Relaxed crystal structures

Hf27Zr26RuN54 (P-1), relaxed in r2SCAN:
{"group": "P-1", "cell": {"a": 11.586, "b": 11.603, "c": 11.641, "alpha": 64.84, "beta": 65.1, "gamma": 85.6}, "sites": [["Hf", "1a", 0, 0, 0], ["Hf", "2i", 0.0377, 0.703, 0.1476], ["Hf", "2i", 0.069, 0.4065, 0.3003], ["Hf", "2i", 0.1115, 0.1118, 0.4429], ["Hf", "2i", 0.1476, 0.8153, 0.5938], ["Hf", "2i", 0.1858, 0.5181, 0.7414], ["Hf", "2i", 0.2226, 0.2225, 0.8893], ["Hf", "2i", 0.2593, 0.9254, 0.0372], ["Hf", "2i", 0.2978, 0.6285, 0.1831], ["Hf", "2i", 0.3341, 0.3342, 0.3317], ["Hf", "2i", 0.3705, 0.038, 0.4812], ["Hf", "2i", 0.4072, 0.7432, 0.6253], ["Hf", "2i", 0.4443, 0.4447, 0.7793], ["Hf", "2i", 0.4812, 0.1441, 0.9249], ["Zr", "2i", 0.0201, 0.3517, 0.0741], ["Zr", "2i", 0.0553, 0.0554, 0.2226], ["Zr", "2i", 0.0914, 0.759, 0.3702], ["Zr", "2i", 0.1294, 0.4628, 0.5183], ["Zr", "2i", 0.1667, 0.1671, 0.6662], ["Zr", "2i", 0.2044, 0.869, 0.8155], ["Zr", "2i", 0.2412, 0.5742, 0.9627], ["Zr", "2i", 0.2782, 0.2785, 0.1112], ["Zr", "2i", 0.3154, 0.9826, 0.259], ["Zr", "2i", 0.3514, 0.6834, 0.4078], ["Zr", "2i", 0.3902, 0.3892, 0.5545], ["Zr", "2i", 0.4257, 0.0933, 0.7036], ["Zr", "2i", 0.4631, 0.7968, 0.8523], ["Ru", "1e", 0.5, 0.5, 0], ["N", "2i", 0.0115, 0.1756, 0.0315], ["N", "2i", 0.0264, 0.5275, 0.1165], ["N", "2i", 0.0486, 0.8795, 0.179], ["N", "2i", 0.0637, 0.2328, 0.2641], ["N", "2i", 0.0875, 0.583, 0.3264], ["N", "2i", 0.0993, 0.9346, 0.4134], ["N", "2i", 0.124, 0.2873, 0.4742], ["N", "2i", 0.1372, 0.6396, 0.5606], ["N", "2i", 0.16, 0.9912, 0.6239], ["N", "2i", 0.1737, 0.3424, 0.7096], ["N", "2i", 0.1978, 0.6939, 0.7725], ["N", "2i", 0.2102, 0.0464, 0.8575], ["N", "2i", 0.2351, 0.3983, 0.9207], ["N", "2i", 0.2484, 0.7493, 0.0059], ["N", "2i", 0.2715, 0.1024, 0.0685], ["N", "2i", 0.2877, 0.4543, 0.1506], ["N", "2i", 0.3082, 0.804, 0.2165], ["N", "2i", 0.3222, 0.1587, 0.3014], ["N", "2i", 0.3452, 0.5089, 0.3632], ["N", "2i", 0.3583, 0.8609, 0.4502], ["N", "2i", 0.3823, 0.2139, 0.5114], ["N", "2i", 0.3955, 0.5648, 0.6002], ["N", "2i", 0.419, 0.9156, 0.6614], ["N", "2i", 0.4335, 0.2697, 0.7469], ["N", "2i", 0.4562, 0.6193, 0.8126], ["N", "2i", 0.4695, 0.9711, 0.895], ["N", "2i", 0.4927, 0.3261, 0.9587]]}

GaHf27Zr26N54 (P-1), relaxed in r2SCAN:
{"group": "P-1", "cell": {"a": 11.59, "b": 11.606, "c": 11.639, "alpha": 64.85, "beta": 65.08, "gamma": 85.59}, "sites": [["Ga", "1a", 0, 0, 0], ["Hf", "1e", 0.5, 0.5, 0], ["Hf", "2i", 0.019, 0.3543, 0.0738], ["Hf", "2i", 0.0555, 0.0551, 0.2224], ["Hf", "2i", 0.0928, 0.7575, 0.3723], ["Hf", "2i", 0.1291, 0.4625, 0.5194], ["Hf", "2i", 0.1666, 0.1667, 0.6669], ["Hf", "2i", 0.2036, 0.8705, 0.8156], ["Hf", "2i", 0.2409, 0.5744, 0.9625], ["Hf", "2i", 0.2773, 0.2776, 0.1109], ["Hf", "2i", 0.3146, 0.9821, 0.259], ["Hf", "2i", 0.3524, 0.6847, 0.4064], ["Hf", "2i", 0.3884, 0.3883, 0.5567], ["Hf", "2i", 0.4286, 0.0931, 0.7016], ["Hf", "2i", 0.4623, 0.7968, 0.8526], ["Zr", "2i", 0.0371, 0.7017, 0.149], ["Zr", "2i", 0.074, 0.4083, 0.2959], ["Zr", "2i", 0.1095, 0.1097, 0.4454], ["Zr", "2i", 0.1479, 0.8165, 0.5922], ["Zr", "2i", 0.1851, 0.5175, 0.7414], ["Zr", "2i", 0.2235, 0.224, 0.8878], ["Zr", "2i", 0.2606, 0.9246, 0.0377], ["Zr", "2i", 0.2956, 0.6306, 0.1842], ["Zr", "2i", 0.3329, 0.3321, 0.335], ["Zr", "2i", 0.3703, 0.0377, 0.4814], ["Zr", "2i", 0.4078, 0.7418, 0.63], ["Zr", "2i", 0.4429, 0.4434, 0.778], ["Zr", "2i", 0.4817, 0.1482, 0.9262], ["N", "2i", 0.0075, 0.1688, 0.0396], ["N", "2i", 0.0305, 0.5272, 0.105], ["N", "2i", 0.043, 0.8845, 0.1812], ["N", "2i", 0.0668, 0.2313, 0.2531], ["N", "2i", 0.0814, 0.5832, 0.3399], ["N", "2i", 0.1048, 0.9343, 0.4003], ["N", "2i", 0.1175, 0.2866, 0.4876], ["N", "2i", 0.1416, 0.6396, 0.5498], ["N", "2i", 0.1551, 0.9912, 0.6363], ["N", "2i", 0.178, 0.3418, 0.6982], ["N", "2i", 0.1914, 0.6952, 0.7833], ["N", "2i", 0.2062, 0.0444, 0.8543], ["N", "2i", 0.2285, 0.3986, 0.9325], ["N", "2i", 0.2518, 0.7501, 0.9941], ["N", "2i", 0.2654, 0.1017, 0.0792], ["N", "2i", 0.2898, 0.4533, 0.1427], ["N", "2i", 0.3027, 0.8057, 0.2286], ["N", "2i", 0.3263, 0.1578, 0.2904], ["N", "2i", 0.34, 0.5088, 0.3756], ["N", "2i", 0.3633, 0.8605, 0.4391], ["N", "2i", 0.377, 0.2129, 0.5255], ["N", "2i", 0.4011, 0.5656, 0.5861], ["N", "2i", 0.414, 0.9176, 0.6726], ["N", "2i", 0.4377, 0.2672, 0.7351], ["N", "2i", 0.4518, 0.6204, 0.8207], ["N", "2i", 0.4746, 0.9731, 0.8825], ["N", "2i", 0.4884, 0.3246, 0.9684]]}

Hf27Zr26MoN54 (P-1), relaxed in r2SCAN:
{"group": "P-1", "cell": {"a": 11.588, "b": 11.602, "c": 11.643, "alpha": 64.82, "beta": 65.1, "gamma": 85.6}, "sites": [["Hf", "1a", 0, 0, 0], ["Hf", "2i", 0.0373, 0.7033, 0.1482], ["Hf", "2i", 0.0706, 0.4069, 0.2991], ["Hf", "2i", 0.1113, 0.1116, 0.4435], ["Hf", "2i", 0.1478, 0.8147, 0.5933], ["Hf", "2i", 0.1858, 0.5187, 0.7415], ["Hf", "2i", 0.2223, 0.2223, 0.8894], ["Hf", "2i", 0.2597, 0.9257, 0.0365], ["Hf", "2i", 0.2983, 0.628, 0.1831], ["Hf", "2i", 0.3349, 0.335, 0.33], ["Hf", "2i", 0.37, 0.0379, 0.482], ["Hf", "2i", 0.4076, 0.7422, 0.6261], ["Hf", "2i", 0.4444, 0.4447, 0.7807], ["Hf", "2i", 0.4817, 0.1461, 0.924], ["Zr", "2i", 0.0203, 0.3516, 0.0744], ["Zr", "2i", 0.0541, 0.0548, 0.2226], ["Zr", "2i", 0.0921, 0.7595, 0.3703], ["Zr", "2i", 0.1289, 0.4634, 0.518], ["Zr", "2i", 0.1672, 0.1661, 0.6672], ["Zr", "2i", 0.2035, 0.8697, 0.8148], ["Zr", "2i", 0.2434, 0.5731, 0.9634], ["Zr", "2i", 0.2801, 0.2813, 0.1094], ["Zr", "2i", 0.3157, 0.9814, 0.2595], ["Zr", "2i", 0.351, 0.6849, 0.4075], ["Zr", "2i", 0.3893, 0.3877, 0.5554], ["Zr", "2i", 0.4254, 0.0942, 0.7033], ["Zr", "2i", 0.4635, 0.7938, 0.8536], ["Mo", "1e", 0.5, 0.5, 0], ["N", "2i", 0.0116, 0.176, 0.0312], ["N", "2i", 0.0268, 0.5283, 0.1156], ["N", "2i", 0.0489, 0.8793, 0.1794], ["N", "2i", 0.0642, 0.2319, 0.2639], ["N", "2i", 0.0872, 0.5836, 0.3263], ["N", "2i", 0.0998, 0.9354, 0.4127], ["N", "2i", 0.1241, 0.287, 0.4752], ["N", "2i", 0.1368, 0.6391, 0.5611], ["N", "2i", 0.1598, 0.991, 0.6234], ["N", "2i", 0.1736, 0.3431, 0.7091], ["N", "2i", 0.1976, 0.6937, 0.7732], ["N", "2i", 0.2104, 0.046, 0.8578], ["N", "2i", 0.2348, 0.3983, 0.9203], ["N", "2i", 0.2482, 0.7493, 0.0055], ["N", "2i", 0.2711, 0.1028, 0.0695], ["N", "2i", 0.2829, 0.4536, 0.1549], ["N", "2i", 0.3078, 0.8042, 0.2161], ["N", "2i", 0.3222, 0.1586, 0.3009], ["N", "2i", 0.3454, 0.509, 0.364], ["N", "2i", 0.3586, 0.8618, 0.4502], ["N", "2i", 0.3818, 0.2137, 0.5112], ["N", "2i", 0.3961, 0.564, 0.5991], ["N", "2i", 0.4193, 0.9154, 0.6625], ["N", "2i", 0.4333, 0.2701, 0.7466], ["N", "2i", 0.4556, 0.6218, 0.8079], ["N", "2i", 0.4699, 0.9706, 0.8948], ["N", "2i", 0.4931, 0.3222, 0.9573]]}

Hf27Zr26MoN54 (P-1), relaxed in PBEsol:
{"group": "P-1", "cell": {"a": 11.52, "b": 11.524, "c": 11.556, "alpha": 64.87, "beta": 65.05, "gamma": 85.59}, "sites": [["Hf", "1a", 0, 0, 0], ["Hf", "2i", 0.0374, 0.7034, 0.1482], ["Hf", "2i", 0.0717, 0.4071, 0.2981], ["Hf", "2i", 0.1112, 0.1114, 0.4437], ["Hf", "2i", 0.148, 0.8146, 0.5931], ["Hf", "2i", 0.1856, 0.5185, 0.7415], ["Hf", "2i", 0.2224, 0.2224, 0.8891], ["Hf", "2i", 0.2597, 0.9259, 0.0367], ["Hf", "2i", 0.2982, 0.6281, 0.1832], ["Hf", "2i", 0.3347, 0.3348, 0.3309], ["Hf", "2i", 0.3702, 0.0378, 0.4817], ["Hf", "2i", 0.4075, 0.7418, 0.6273], ["Hf", "2i", 0.4446, 0.4447, 0.78], ["Hf", "2i", 0.4815, 0.1464, 0.925], ["Zr", "2i", 0.0197, 0.3518, 0.0741], ["Zr", "2i", 0.0549, 0.0551, 0.2225], ["Zr", "2i", 0.0921, 0.7597, 0.3701], ["Zr", "2i", 0.1295, 0.4633, 0.5181], ["Zr", "2i", 0.1671, 0.1665, 0.6669], ["Zr", "2i", 0.2039, 0.8695, 0.815], ["Zr", "2i", 0.2429, 0.5734, 0.9631], ["Zr", "2i", 0.2801, 0.2807, 0.1097], ["Zr", "2i", 0.3154, 0.9814, 0.2595], ["Zr", "2i", 0.351, 0.6845, 0.4077], ["Zr", "2i", 0.389, 0.3883, 0.5551], ["Zr", "2i", 0.4255, 0.0936, 0.7035], ["Zr", "2i", 0.4633, 0.794, 0.8536], ["Mo", "1e", 0.5, 0.5, 0], ["N", "2i", 0.0111, 0.1759, 0.0326], ["N", "2i", 0.0271, 0.5282, 0.1147], ["N", "2i", 0.0482, 0.8795, 0.1806], ["N", "2i", 0.0645, 0.2319, 0.2626], ["N", "2i", 0.0864, 0.5835, 0.3281], ["N", "2i", 0.1002, 0.9351, 0.4118], ["N", "2i", 0.1232, 0.2871, 0.4765], ["N", "2i", 0.1368, 0.639, 0.56], ["N", "2i", 0.1592, 0.9908, 0.6251], ["N", "2i", 0.1741, 0.3429, 0.708], ["N", "2i", 0.1969, 0.6939, 0.7742], ["N", "2i", 0.211, 0.0461, 0.8564], ["N", "2i", 0.2342, 0.3982, 0.9218], ["N", "2i", 0.2487, 0.7494, 0.0045], ["N", "2i", 0.2706, 0.1029, 0.0704], ["N", "2i", 0.2851, 0.4537, 0.1525], ["N", "2i", 0.3073, 0.8043, 0.2175], ["N", "2i", 0.3227, 0.1585, 0.2999], ["N", "2i", 0.3449, 0.5092, 0.3651], ["N", "2i", 0.3593, 0.8613, 0.4492], ["N", "2i", 0.3814, 0.2135, 0.513], ["N", "2i", 0.3966, 0.5641, 0.5979], ["N", "2i", 0.4188, 0.9158, 0.6634], ["N", "2i", 0.4339, 0.2698, 0.7452], ["N", "2i", 0.4555, 0.6208, 0.8105], ["N", "2i", 0.4705, 0.9713, 0.8933], ["N", "2i", 0.4925, 0.3237, 0.9585]]}

LaHf27Zr26N54 (P-1), relaxed in r2SCAN:
{"group": "P-1", "cell": {"a": 11.62, "b": 11.642, "c": 11.699, "alpha": 64.77, "beta": 65.15, "gamma": 85.61}, "sites": [["La", "1a", 0, 0, 0], ["Hf", "1e", 0.5, 0.5, 0], ["Hf", "2i", 0.0186, 0.3538, 0.0748], ["Hf", "2i", 0.0556, 0.0558, 0.2251], ["Hf", "2i", 0.0926, 0.7575, 0.3736], ["Hf", "2i", 0.1296, 0.4624, 0.5191], ["Hf", "2i", 0.1686, 0.1679, 0.663], ["Hf", "2i", 0.2058, 0.8693, 0.8129], ["Hf", "2i", 0.2413, 0.5745, 0.9629], ["Hf", "2i", 0.2779, 0.278, 0.1111], ["Hf", "2i", 0.3143, 0.9816, 0.2599], ["Hf", "2i", 0.3516, 0.6843, 0.4081], ["Hf", "2i", 0.3891, 0.3888, 0.5556], ["Hf", "2i", 0.4292, 0.0931, 0.7008], ["Hf", "2i", 0.4632, 0.7964, 0.8521], ["Zr", "2i", 0.0375, 0.7019, 0.1496], ["Zr", "2i", 0.0745, 0.4096, 0.2953], ["Zr", "2i", 0.111, 0.1111, 0.4444], ["Zr", "2i", 0.1477, 0.8145, 0.5934], ["Zr", "2i", 0.1856, 0.5166, 0.7417], ["Zr", "2i", 0.2249, 0.2245, 0.8876], ["Zr", "2i", 0.262, 0.9248, 0.0376], ["Zr", "2i", 0.2963, 0.6303, 0.185], ["Zr", "2i", 0.3339, 0.3337, 0.3329], ["Zr", "2i", 0.37, 0.0374, 0.4815], ["Zr", "2i", 0.4073, 0.7401, 0.6306], ["Zr", "2i", 0.4438, 0.4436, 0.7782], ["Zr", "2i", 0.4821, 0.1483, 0.9258], ["N", "2i", 0.0071, 0.1855, 0.0463], ["N", "2i", 0.0304, 0.5294, 0.105], ["N", "2i", 0.0461, 0.8737, 0.2026], ["N", "2i", 0.068, 0.2328, 0.2537], ["N", "2i", 0.0812, 0.5835, 0.3404], ["N", "2i", 0.1046, 0.9343, 0.4031], ["N", "2i", 0.1184, 0.2882, 0.4852], ["N", "2i", 0.1417, 0.6368, 0.5528], ["N", "2i", 0.1552, 0.9905, 0.6348], ["N", "2i", 0.1788, 0.3423, 0.6973], ["N", "2i", 0.1922, 0.6932, 0.7833], ["N", "2i", 0.2282, 0.0487, 0.8366], ["N", "2i", 0.229, 0.3988, 0.9331], ["N", "2i", 0.2531, 0.7497, 0.9938], ["N", "2i", 0.2665, 0.1021, 0.0803], ["N", "2i", 0.2898, 0.4537, 0.1425], ["N", "2i", 0.3028, 0.8052, 0.23], ["N", "2i", 0.3265, 0.1578, 0.2905], ["N", "2i", 0.3404, 0.5094, 0.3759], ["N", "2i", 0.3606, 0.8597, 0.4412], ["N", "2i", 0.3787, 0.2139, 0.5228], ["N", "2i", 0.4006, 0.5645, 0.587], ["N", "2i", 0.4155, 0.9166, 0.6716], ["N", "2i", 0.4393, 0.268, 0.7337], ["N", "2i", 0.4515, 0.6201, 0.8208], ["N", "2i", 0.476, 0.9729, 0.8816], ["N", "2i", 0.4883, 0.3245, 0.9688]]}

CaHf27Zr26N54 (P-1), relaxed in r2SCAN:
{"group": "P-1", "cell": {"a": 11.601, "b": 11.621, "c": 11.667, "alpha": 64.81, "beta": 65.12, "gamma": 85.61}, "sites": [["Ca", "1a", 0, 0, 0], ["Hf", "1e", 0.5, 0.5, 0], ["Hf", "2i", 0.0186, 0.3534, 0.0746], ["Hf", "2i", 0.0556, 0.0554, 0.2224], ["Hf", "2i", 0.0925, 0.7579, 0.3728], ["Hf", "2i", 0.1295, 0.4625, 0.519], ["Hf", "2i", 0.1668, 0.1666, 0.6664], ["Hf", "2i", 0.2038, 0.8706, 0.815], ["Hf", "2i", 0.2409, 0.5743, 0.9628], ["Hf", "2i", 0.2776, 0.2779, 0.1111], ["Hf", "2i", 0.3143, 0.9816, 0.2596], ["Hf", "2i", 0.3518, 0.6847, 0.4075], ["Hf", "2i", 0.3888, 0.3885, 0.5562], ["Hf", "2i", 0.4283, 0.093, 0.7015], ["Hf", "2i", 0.4628, 0.7966, 0.8521], ["Zr", "2i", 0.0372, 0.7026, 0.1489], ["Zr", "2i", 0.0742, 0.4081, 0.296], ["Zr", "2i", 0.1105, 0.111, 0.4448], ["Zr", "2i", 0.1477, 0.815, 0.5931], ["Zr", "2i", 0.1853, 0.5174, 0.7414], ["Zr", "2i", 0.2236, 0.2233, 0.8881], ["Zr", "2i", 0.2606, 0.9252, 0.0375], ["Zr", "2i", 0.296, 0.6301, 0.1849], ["Zr", "2i", 0.3335, 0.3332, 0.3334], ["Zr", "2i", 0.3703, 0.0372, 0.4816], ["Zr", "2i", 0.4074, 0.7407, 0.6302], ["Zr", "2i", 0.4441, 0.4443, 0.7778], ["Zr", "2i", 0.4811, 0.1483, 0.9258], ["N", "2i", 0.0074, 0.1797, 0.0433], ["N", "2i", 0.0303, 0.5291, 0.1051], ["N", "2i", 0.0453, 0.8773, 0.1944], ["N", "2i", 0.0674, 0.2316, 0.2533], ["N", "2i", 0.0811, 0.5837, 0.3396], ["N", "2i", 0.1045, 0.9348, 0.4016], ["N", "2i", 0.1181, 0.2872, 0.487], ["N", "2i", 0.1417, 0.6379, 0.5515], ["N", "2i", 0.155, 0.9907, 0.6357], ["N", "2i", 0.1783, 0.342, 0.6981], ["N", "2i", 0.1918, 0.6946, 0.7836], ["N", "2i", 0.2201, 0.0472, 0.8436], ["N", "2i", 0.2288, 0.3983, 0.9325], ["N", "2i", 0.2523, 0.7501, 0.9942], ["N", "2i", 0.2659, 0.1019, 0.0798], ["N", "2i", 0.2896, 0.4535, 0.1426], ["N", "2i", 0.3028, 0.8056, 0.2287], ["N", "2i", 0.3265, 0.1575, 0.2905], ["N", "2i", 0.3401, 0.5091, 0.3762], ["N", "2i", 0.3616, 0.8602, 0.4403], ["N", "2i", 0.3774, 0.2132, 0.5244], ["N", "2i", 0.4007, 0.5649, 0.5867], ["N", "2i", 0.4142, 0.9169, 0.6725], ["N", "2i", 0.4381, 0.2679, 0.7346], ["N", "2i", 0.4515, 0.6205, 0.8208], ["N", "2i", 0.4749, 0.9727, 0.8825], ["N", "2i", 0.4884, 0.3243, 0.9686]]}

LiHf27Zr26N54 (P-1), relaxed in r2SCAN:
{"group": "P-1", "cell": {"a": 11.585, "b": 11.603, "c": 11.642, "alpha": 64.84, "beta": 65.1, "gamma": 85.62}, "sites": [["Li", "1a", 0, 0, 0], ["Hf", "1e", 0.5, 0.5, 0], ["Hf", "2i", 0.0185, 0.3539, 0.0754], ["Hf", "2i", 0.0554, 0.0551, 0.2184], ["Hf", "2i", 0.0925, 0.7576, 0.3738], ["Hf", "2i", 0.1295, 0.4618, 0.5189], ["Hf", "2i", 0.1644, 0.1645, 0.6715], ["Hf", "2i", 0.2009, 0.8726, 0.8179], ["Hf", "2i", 0.2404, 0.5748, 0.963], ["Hf", "2i", 0.2773, 0.2779, 0.1109], ["Hf", "2i", 0.3136, 0.9813, 0.2597], ["Hf", "2i", 0.3517, 0.6847, 0.4078], ["Hf", "2i", 0.3887, 0.3879, 0.5565], ["Hf", "2i", 0.4293, 0.0932, 0.7009], ["Hf", "2i", 0.4627, 0.7971, 0.852], ["Zr", "2i", 0.0367, 0.7063, 0.1467], ["Zr", "2i", 0.074, 0.4072, 0.2963], ["Zr", "2i", 0.1101, 0.1116, 0.4448], ["Zr", "2i", 0.1481, 0.8147, 0.5937], ["Zr", "2i", 0.1848, 0.5177, 0.7411], ["Zr", "2i", 0.2207, 0.2198, 0.8897], ["Zr", "2i", 0.2571, 0.9267, 0.0367], ["Zr", "2i", 0.296, 0.6298, 0.1854], ["Zr", "2i", 0.333, 0.333, 0.3337], ["Zr", "2i", 0.3703, 0.037, 0.4822], ["Zr", "2i", 0.4071, 0.741, 0.6301], ["Zr", "2i", 0.4448, 0.4447, 0.7777], ["Zr", "2i", 0.4802, 0.1479, 0.9257], ["N", "2i", 0.0075, 0.1766, 0.0414], ["N", "2i", 0.0301, 0.5301, 0.1051], ["N", "2i", 0.0448, 0.8791, 0.1903], ["N", "2i", 0.0669, 0.2303, 0.2533], ["N", "2i", 0.0809, 0.5845, 0.3384], ["N", "2i", 0.104, 0.9354, 0.4011], ["N", "2i", 0.118, 0.2862, 0.4884], ["N", "2i", 0.1416, 0.6378, 0.5512], ["N", "2i", 0.1545, 0.9909, 0.636], ["N", "2i", 0.1779, 0.3417, 0.6988], ["N", "2i", 0.1916, 0.6953, 0.7843], ["N", "2i", 0.2156, 0.0463, 0.8473], ["N", "2i", 0.2286, 0.3977, 0.9315], ["N", "2i", 0.252, 0.7504, 0.9947], ["N", "2i", 0.2657, 0.1017, 0.0796], ["N", "2i", 0.2895, 0.4538, 0.1424], ["N", "2i", 0.3026, 0.806, 0.2272], ["N", "2i", 0.3263, 0.157, 0.2908], ["N", "2i", 0.34, 0.5089, 0.3766], ["N", "2i", 0.3617, 0.8607, 0.44], ["N", "2i", 0.3763, 0.2126, 0.5252], ["N", "2i", 0.4006, 0.5646, 0.5871], ["N", "2i", 0.4132, 0.9169, 0.6733], ["N", "2i", 0.4369, 0.2678, 0.7355], ["N", "2i", 0.4513, 0.6209, 0.8207], ["N", "2i", 0.474, 0.9721, 0.8836], ["N", "2i", 0.4885, 0.3239, 0.9686]]}

Hf27Zr26NbN54 (P-1), relaxed in r2SCAN:
{"group": "P-1", "cell": {"a": 11.589, "b": 11.605, "c": 11.649, "alpha": 64.81, "beta": 65.1, "gamma": 85.6}, "sites": [["Hf", "1a", 0, 0, 0], ["Hf", "2i", 0.0371, 0.7036, 0.1484], ["Hf", "2i", 0.0727, 0.4073, 0.2975], ["Hf", "2i", 0.1112, 0.1113, 0.444], ["Hf", "2i", 0.1481, 0.8146, 0.5928], ["Hf", "2i", 0.1855, 0.5188, 0.7411], ["Hf", "2i", 0.2222, 0.2222, 0.8891], ["Hf", "2i", 0.2596, 0.9259, 0.0366], ["Hf", "2i", 0.2976, 0.6285, 0.1839], ["Hf", "2i", 0.3345, 0.3345, 0.331], ["Hf", "2i", 0.3701, 0.0374, 0.4819], ["Hf", "2i", 0.4076, 0.7413, 0.6279], ["Hf", "2i", 0.4444, 0.4445, 0.7799], ["Hf", "2i", 0.4817, 0.1474, 0.9247], ["Zr", "2i", 0.0195, 0.3516, 0.0744], ["Zr", "2i", 0.0545, 0.055, 0.2223], ["Zr", "2i", 0.0926, 0.7596, 0.3704], ["Zr", "2i", 0.1291, 0.4634, 0.5182], ["Zr", "2i", 0.167, 0.1662, 0.6673], ["Zr", "2i", 0.2034, 0.8702, 0.8147], ["Zr", "2i", 0.2431, 0.5732, 0.9634], ["Zr", "2i", 0.28, 0.2807, 0.1097], ["Zr", "2i", 0.3153, 0.981, 0.2597], ["Zr", "2i", 0.3513, 0.6853, 0.4075], ["Zr", "2i", 0.3889, 0.388, 0.5557], ["Zr", "2i", 0.4257, 0.0937, 0.7034], ["Zr", "2i", 0.4635, 0.7941, 0.8532], ["Nb", "1e", 0.5, 0.5, 0], ["N", "2i", 0.0117, 0.1761, 0.0311], ["N", "2i", 0.0263, 0.5284, 0.1158], ["N", "2i", 0.0489, 0.8792, 0.1796], ["N", "2i", 0.0635, 0.2316, 0.2643], ["N", "2i", 0.0866, 0.5836, 0.3269], ["N", "2i", 0.0997, 0.9356, 0.4128], ["N", "2i", 0.1235, 0.2869, 0.4757], ["N", "2i", 0.1363, 0.6389, 0.5615], ["N", "2i", 0.1598, 0.9908, 0.6235], ["N", "2i", 0.1736, 0.3431, 0.7091], ["N", "2i", 0.1972, 0.6939, 0.7731], ["N", "2i", 0.2106, 0.0461, 0.8577], ["N", "2i", 0.2342, 0.3981, 0.9203], ["N", "2i", 0.2479, 0.7497, 0.0055], ["N", "2i", 0.271, 0.1025, 0.0693], ["N", "2i", 0.2834, 0.4537, 0.155], ["N", "2i", 0.3078, 0.8047, 0.2161], ["N", "2i", 0.3219, 0.1581, 0.3014], ["N", "2i", 0.3453, 0.509, 0.3645], ["N", "2i", 0.3588, 0.8616, 0.4504], ["N", "2i", 0.3819, 0.2133, 0.5119], ["N", "2i", 0.3961, 0.5642, 0.5986], ["N", "2i", 0.4193, 0.9158, 0.6621], ["N", "2i", 0.4331, 0.2696, 0.7464], ["N", "2i", 0.456, 0.6212, 0.808], ["N", "2i", 0.47, 0.9714, 0.8947], ["N", "2i", 0.4934, 0.3228, 0.9569]]}

Hf27Zr26TaN54 (P-1), relaxed in r2SCAN:
{"group": "P-1", "cell": {"a": 11.587, "b": 11.603, "c": 11.645, "alpha": 64.81, "beta": 65.1, "gamma": 85.59}, "sites": [["Hf", "1a", 0, 0, 0], ["Hf", "2i", 0.0372, 0.7037, 0.1483], ["Hf", "2i", 0.0741, 0.4074, 0.2962], ["Hf", "2i", 0.1112, 0.1112, 0.4442], ["Hf", "2i", 0.148, 0.8145, 0.593], ["Hf", "2i", 0.1852, 0.5186, 0.7411], ["Hf", "2i", 0.2222, 0.2222, 0.8891], ["Hf", "2i", 0.2595, 0.926, 0.0368], ["Hf", "2i", 0.297, 0.629, 0.1845], ["Hf", "2i", 0.3341, 0.334, 0.332], ["Hf", "2i", 0.3702, 0.0371, 0.4818], ["Hf", "2i", 0.4075, 0.7407, 0.6295], ["Hf", "2i", 0.4444, 0.4445, 0.779], ["Hf", "2i", 0.4816, 0.1482, 0.9256], ["Zr", "2i", 0.0192, 0.3517, 0.0742], ["Zr", "2i", 0.055, 0.0552, 0.2223], ["Zr", "2i", 0.0924, 0.7593, 0.3706], ["Zr", "2i", 0.1292, 0.4632, 0.5185], ["Zr", "2i", 0.167, 0.1665, 0.6669], ["Zr", "2i", 0.2036, 0.8703, 0.8148], ["Zr", "2i", 0.2425, 0.5736, 0.9632], ["Zr", "2i", 0.2793, 0.2795, 0.1103], ["Zr", "2i", 0.3152, 0.981, 0.2596], ["Zr", "2i", 0.3514, 0.685, 0.4078], ["Zr", "2i", 0.3889, 0.3885, 0.5556], ["Zr", "2i", 0.4258, 0.0936, 0.7033], ["Zr", "2i", 0.4633, 0.7949, 0.8528], ["Ta", "1e", 0.5, 0.5, 0], ["N", "2i", 0.0117, 0.1759, 0.0313], ["N", "2i", 0.0261, 0.5283, 0.1159], ["N", "2i", 0.0488, 0.8793, 0.1796], ["N", "2i", 0.0633, 0.2315, 0.2644], ["N", "2i", 0.0863, 0.5834, 0.3272], ["N", "2i", 0.0996, 0.9354, 0.413], ["N", "2i", 0.1234, 0.287, 0.4756], ["N", "2i", 0.1356, 0.6387, 0.562], ["N", "2i", 0.1598, 0.9907, 0.6238], ["N", "2i", 0.1736, 0.343, 0.7093], ["N", "2i", 0.1969, 0.6939, 0.773], ["N", "2i", 0.2106, 0.0463, 0.8577], ["N", "2i", 0.2341, 0.3981, 0.9204], ["N", "2i", 0.2479, 0.7499, 0.0056], ["N", "2i", 0.2709, 0.1022, 0.0691], ["N", "2i", 0.2874, 0.4545, 0.1521], ["N", "2i", 0.3079, 0.8048, 0.2164], ["N", "2i", 0.3219, 0.1578, 0.3017], ["N", "2i", 0.3451, 0.509, 0.3645], ["N", "2i", 0.3588, 0.8609, 0.451], ["N", "2i", 0.382, 0.2131, 0.5121], ["N", "2i", 0.3959, 0.5645, 0.5987], ["N", "2i", 0.4192, 0.9162, 0.6617], ["N", "2i", 0.4331, 0.2693, 0.7464], ["N", "2i", 0.4568, 0.6189, 0.8114], ["N", "2i", 0.4699, 0.9725, 0.8946], ["N", "2i", 0.4935, 0.3261, 0.9576]]}
